Relaxed structures from a DFT study of cyclohexene adsorbed on bare Cu(111)

They can include metastable forms and reference structures, such as a clean host or a free molecule. Learned potentials proposed many of the starting structures, and made any amorphous part.

A slab (C6Cu64H10), relaxed in r2SCAN+rVV10 with the first 32 atoms held:
80
Lattice="10.07 0 0 -5.035 8.7209 0 0 0 27" pbc="T T F"
Cu 0 1.454 5
Cu 2.518 1.454 5
Cu 5.035 1.454 5
Cu 7.553 1.454 5
Cu -1.259 3.634 5
Cu 1.259 3.634 5
Cu 3.776 3.634 5
Cu 6.294 3.634 5
Cu -2.518 5.814 5
Cu 0 5.814 5
Cu 2.518 5.814 5
Cu 5.035 5.814 5
Cu -3.776 7.994 5
Cu -1.259 7.994 5
Cu 1.259 7.994 5
Cu 3.776 7.994 5
Cu 1.259 0.727 7.056
Cu 3.776 0.727 7.056
Cu 6.294 0.727 7.056
Cu 8.811 0.727 7.056
Cu 0 2.907 7.056
Cu 2.518 2.907 7.056
Cu 5.035 2.907 7.056
Cu 7.553 2.907 7.056
Cu -1.259 5.087 7.056
Cu 1.259 5.087 7.056
Cu 3.776 5.087 7.056
Cu 6.294 5.087 7.056
Cu -2.518 7.267 7.056
Cu 0 7.267 7.056
Cu 2.518 7.267 7.056
Cu 5.035 7.267 7.056
Cu 2.463 0.012 9.132
Cu 4.999 0.022 9.088
Cu 7.516 0.024 9.089
Cu 10.049 0.013 9.13
Cu 1.223 2.202 9.093
Cu 3.742 2.201 9.091
Cu 6.258 2.202 9.09
Cu 8.773 2.2 9.09
Cu -0.038 4.381 9.093
Cu 2.481 4.381 9.096
Cu 5.001 4.378 9.087
Cu 7.514 4.381 9.089
Cu -1.295 6.561 9.09
Cu 1.222 6.563 9.095
Cu 3.738 6.561 9.09
Cu 6.255 6.579 9.122
Cu -0.054 1.505 11.108
Cu 2.479 1.5 11.11
Cu 4.996 1.481 11.118
Cu 7.503 1.481 11.122
Cu -1.308 3.665 11.128
Cu 1.211 3.671 11.126
Cu 3.731 3.662 11.127
Cu 6.247 3.658 11.125
Cu -2.554 5.825 11.106
Cu -0.042 5.838 11.127
Cu 2.465 5.84 11.131
Cu 4.972 5.819 11.097
Cu -1.282 8.016 11.104
Cu 1.215 8.022 11.129
Cu 3.711 8.014 11.106
Cu -3.821 8.02 11.299
H 0.105 1.542 13.375
H 2.809 1.504 13.386
H -3.255 6.505 13.504
H 4.66 7.576 13.474
H -1.223 8.022 13.562
C -3.316 7.572 13.712
C -4.53 8.174 13.707
C 0.281 0.848 14.217
C -2.077 8.245 14.219
C 2.783 1.027 14.383
H 9.419 0.867 14.789
H 3.624 1.449 14.938
C 1.454 1.356 15.052
H 1.358 2.433 15.209
H -1.822 7.784 15.184
H 1.424 0.884 16.041

A slab (C6Cu64H10), relaxed in rev-vdW-DF2 with the first 32 atoms held:
80
Lattice="10.204 0 0 -5.102 8.8369 0 0 0 27.3591" pbc="T T F"
Cu 0 1.473 5.066
Cu 2.551 1.473 5.066
Cu 5.102 1.473 5.066
Cu 7.653 1.473 5.066
Cu -1.276 3.682 5.066
Cu 1.276 3.682 5.066
Cu 3.826 3.682 5.066
Cu 6.378 3.682 5.066
Cu -2.551 5.891 5.066
Cu 0 5.891 5.066
Cu 2.551 5.891 5.066
Cu 5.102 5.891 5.066
Cu -3.826 8.1 5.066
Cu -1.276 8.1 5.066
Cu 1.276 8.1 5.066
Cu 3.826 8.1 5.066
Cu 1.276 0.737 7.15
Cu 3.826 0.737 7.15
Cu 6.378 0.737 7.15
Cu 8.928 0.737 7.15
Cu 0 2.946 7.15
Cu 2.551 2.946 7.15
Cu 5.102 2.946 7.15
Cu 7.653 2.946 7.15
Cu -1.276 5.155 7.15
Cu 1.276 5.155 7.15
Cu 3.826 5.155 7.15
Cu 6.378 5.155 7.15
Cu -2.551 7.364 7.15
Cu 0 7.364 7.15
Cu 2.552 7.364 7.15
Cu 5.102 7.364 7.15
Cu 2.502 0.013 9.241
Cu 5.069 0.02 9.208
Cu 7.618 0.022 9.209
Cu 10.182 0.014 9.239
Cu 1.242 2.23 9.211
Cu 3.794 2.229 9.211
Cu 6.343 2.229 9.211
Cu 8.892 2.229 9.209
Cu -0.036 4.438 9.213
Cu 2.516 4.438 9.216
Cu 5.07 4.435 9.208
Cu 7.617 4.437 9.209
Cu -1.309 6.646 9.209
Cu 1.241 6.648 9.215
Cu 3.791 6.646 9.21
Cu 6.341 6.661 9.235
Cu -0.049 1.518 11.255
Cu 2.514 1.51 11.26
Cu 5.066 1.497 11.269
Cu 7.609 1.498 11.272
Cu -1.32 3.71 11.278
Cu 1.232 3.714 11.275
Cu 3.785 3.707 11.275
Cu 6.336 3.704 11.276
Cu -2.586 5.904 11.258
Cu -0.04 5.914 11.278
Cu 2.505 5.915 11.28
Cu 5.048 5.9 11.253
Cu -1.3 8.12 11.253
Cu 1.235 8.126 11.279
Cu 3.769 8.12 11.255
Cu -3.869 8.123 11.398
H 0.053 1.541 13.639
H 2.78 1.511 13.598
H -3.337 6.643 13.814
H 4.7 7.723 13.777
H -1.315 8.152 13.837
C -4.619 8.311 14.047
C -3.406 7.711 14.052
C 0.26 0.885 14.515
C -2.155 8.399 14.515
C 2.773 1.076 14.622
H 9.54 0.925 15.116
H 3.63 1.527 15.147
C 1.453 1.438 15.301
H 1.358 2.53 15.408
H -1.868 7.974 15.497
H 1.443 1.014 16.321

A slab (C6Cu64H10), relaxed in vdW-DF2 with the first 32 atoms held:
80
Lattice="10.6168 0 0 -5.3084 9.1944 0 0 0 28.4661" pbc="T T F"
Cu 0 1.533 5.271
Cu 2.655 1.533 5.271
Cu 5.308 1.533 5.271
Cu 7.963 1.533 5.271
Cu -1.327 3.831 5.271
Cu 1.327 3.831 5.271
Cu 3.981 3.831 5.271
Cu 6.636 3.831 5.271
Cu -2.655 6.13 5.271
Cu 0 6.13 5.271
Cu 2.655 6.13 5.271
Cu 5.308 6.13 5.271
Cu -3.981 8.428 5.271
Cu -1.327 8.428 5.271
Cu 1.327 8.428 5.271
Cu 3.981 8.428 5.271
Cu 1.327 0.766 7.439
Cu 3.981 0.766 7.439
Cu 6.636 0.766 7.439
Cu 9.289 0.766 7.439
Cu 0 3.065 7.439
Cu 2.655 3.065 7.439
Cu 5.308 3.065 7.439
Cu 7.963 3.065 7.439
Cu -1.327 5.363 7.439
Cu 1.327 5.363 7.439
Cu 3.981 5.363 7.439
Cu 6.636 5.363 7.439
Cu -2.655 7.662 7.439
Cu 0 7.662 7.439
Cu 2.655 7.662 7.439
Cu 5.308 7.662 7.439
Cu 2.627 0.011 9.596
Cu 5.287 0.015 9.583
Cu 7.938 0.015 9.584
Cu 10.597 0.012 9.595
Cu 1.303 2.314 9.585
Cu 3.96 2.313 9.585
Cu 6.613 2.313 9.587
Cu 9.264 2.314 9.584
Cu -0.025 4.612 9.587
Cu 2.63 4.612 9.588
Cu 5.287 4.61 9.585
Cu 7.939 4.61 9.586
Cu -1.35 6.908 9.585
Cu 1.303 6.91 9.589
Cu 3.957 6.908 9.585
Cu 6.612 6.913 9.595
Cu 5.288 1.547 11.739
Cu 7.938 1.547 11.742
Cu -0.03 1.556 11.729
Cu 2.631 1.554 11.727
Cu -1.352 3.847 11.746
Cu 3.959 3.847 11.741
Cu 6.613 3.845 11.745
Cu 1.301 3.85 11.741
Cu -2.673 6.139 11.736
Cu -0.023 6.144 11.746
Cu 2.629 6.144 11.746
Cu 5.281 6.138 11.732
Cu -1.34 8.441 11.728
Cu 1.305 8.443 11.746
Cu 3.95 8.44 11.728
Cu -4.003 8.44 11.771
H 2.636 1.665 14.365
H -0.096 1.322 14.489
H -1.421 8.821 14.732
H 5.121 7.885 14.817
H -3.216 7.096 14.869
C -3.427 8.139 15.09
C -4.697 8.575 15.072
C 0.209 0.801 15.411
C 2.702 1.328 15.41
C -2.243 9.021 15.432
H 3.496 1.918 15.876
H 9.932 0.788 16.044
C 1.347 1.587 16.103
H 1.117 2.656 16.103
H -1.86 8.741 16.423
H 1.416 1.274 17.151

The free adsorbate (C6H10), relaxed in rev-vdW-DF2:
16
C6H10
C 1.509 0.359 0.022
C 0.676 1.38 -0.213
C -0.817 1.227 -0.299
C -1.236 -0.241 -0.423
C -0.46 -1.107 0.571
C 1.043 -1.047 0.28
H 2.588 0.54 0.04
H 1.086 2.383 -0.362
H -1.286 1.68 0.595
H -1.2 1.808 -1.155
H -1.023 -0.593 -1.448
H -2.321 -0.345 -0.27
H -0.813 -2.149 0.543
H -0.645 -0.734 1.593
H 1.285 -1.682 -0.594
H 1.613 -1.478 1.12

The free adsorbate (C6H10), relaxed in vdW-DF2:
16
C6H10
C 1.519 0.369 0.026
C 0.688 1.388 -0.22
C -0.819 1.238 -0.305
C -1.25 -0.242 -0.422
C -0.464 -1.122 0.572
C 1.053 -1.051 0.285
H 2.59 0.546 0.051
H 1.091 2.384 -0.373
H -1.282 1.692 0.582
H -1.197 1.809 -1.159
H -1.057 -0.594 -1.442
H -2.326 -0.335 -0.252
H -0.808 -2.159 0.525
H -0.654 -0.768 1.592
H 1.298 -1.679 -0.582
H 1.616 -1.475 1.124
